Relaxed point defects in BaLaTiAlO6 (P4mm)

Each is one defect in a periodic cell, named by the atoms that it adds and removes. Nearby atoms may have rearranged, and its site needn't be the most stable one. Unless it was free, the lattice is the bulk crystal's, which may come from another functional.

One interstitial Na atom (Al8Ba8La8NaO48Ti8, charge +1), loosely relaxed in r2SCAN:
81
Lattice="0 7.8205 -7.7666 7.8205 0 -7.7666 -7.8205 0 -7.7666" pbc="T T T"
O 0 5.765 -21.208
O 2.059 7.819 -21.207
O -1.931 5.89 -19.321
O 1.928 5.888 -19.32
La 0 3.931 -19.244
La 3.887 7.818 -19.244
La -0.002 7.816 -18.782
O -0.002 5.856 -17.471
O -1.963 7.818 -17.471
O 1.96 7.818 -17.472
Al -1.993 5.827 -17.403
Al 1.99 5.827 -17.403
O -1.94 1.941 -15.503
O 1.939 1.94 -15.501
Ba 0 3.894 -15.534
O -1.969 5.85 -15.466
O -5.879 5.878 -15.504
O 1.967 5.852 -15.465
O 5.877 5.877 -15.498
Ba -3.926 7.819 -15.533
Ba -0.002 7.82 -15.428
Na 0.002 0.003 -13.485
Ti -1.979 1.979 -13.525
Ti 1.98 1.98 -13.524
Ti -5.843 5.841 -13.525
Ti 5.839 5.841 -13.524
Ti -1.97 5.851 -13.515
Ti 1.966 5.853 -13.514
O -2.057 0.001 -13.44
O -3.907 1.977 -13.415
O 3.904 1.979 -13.414
O -0.003 2.059 -13.439
O -5.845 3.913 -13.412
O -1.98 3.905 -13.412
O 1.978 3.905 -13.412
O 5.843 3.914 -13.409
O -3.915 5.839 -13.412
O 3.914 5.842 -13.409
O 0 5.861 -13.394
O -1.961 7.819 -13.393
O 1.957 7.819 -13.39
O -1.935 1.929 -11.554
O 1.931 1.928 -11.557
O -5.833 1.987 -11.582
O 5.83 1.982 -11.583
O -1.987 5.832 -11.583
O 1.982 5.831 -11.583
La -3.888 0 -11.477
La -3.912 3.908 -11.479
La -0.002 3.887 -11.477
La 3.909 3.908 -11.48
O 1.976 7.819 -9.852
O -3.907 1.96 -9.779
O 3.904 1.958 -9.781
O -5.86 3.913 -9.781
O -1.964 3.904 -9.781
O 1.961 3.903 -9.782
O 5.857 3.912 -9.782
O -0.002 5.842 -9.848
O -3.916 5.856 -9.781
O 3.913 5.855 -9.783
O -1.979 7.817 -9.85
Al -5.839 1.981 -9.702
O -0.001 1.96 -9.706
Al 5.836 1.981 -9.703
Al -1.984 5.836 -9.703
Al 1.982 5.835 -9.702
Al -1.993 1.99 -9.636
Al 1.989 1.988 -9.637
Ba -0.002 7.818 -8.177
Ba 3.925 0 -7.767
Ba -3.912 3.909 -7.766
Ba 0 3.924 -7.767
Ba 3.908 3.908 -7.766
O -1.968 1.968 -7.698
O 1.965 1.965 -7.699
Ti -1.968 1.967 -5.747
Ti 1.968 1.968 -5.747
O -0.001 1.957 -5.623
La -0.003 0 -3.801
O -0.001 1.975 -2.086
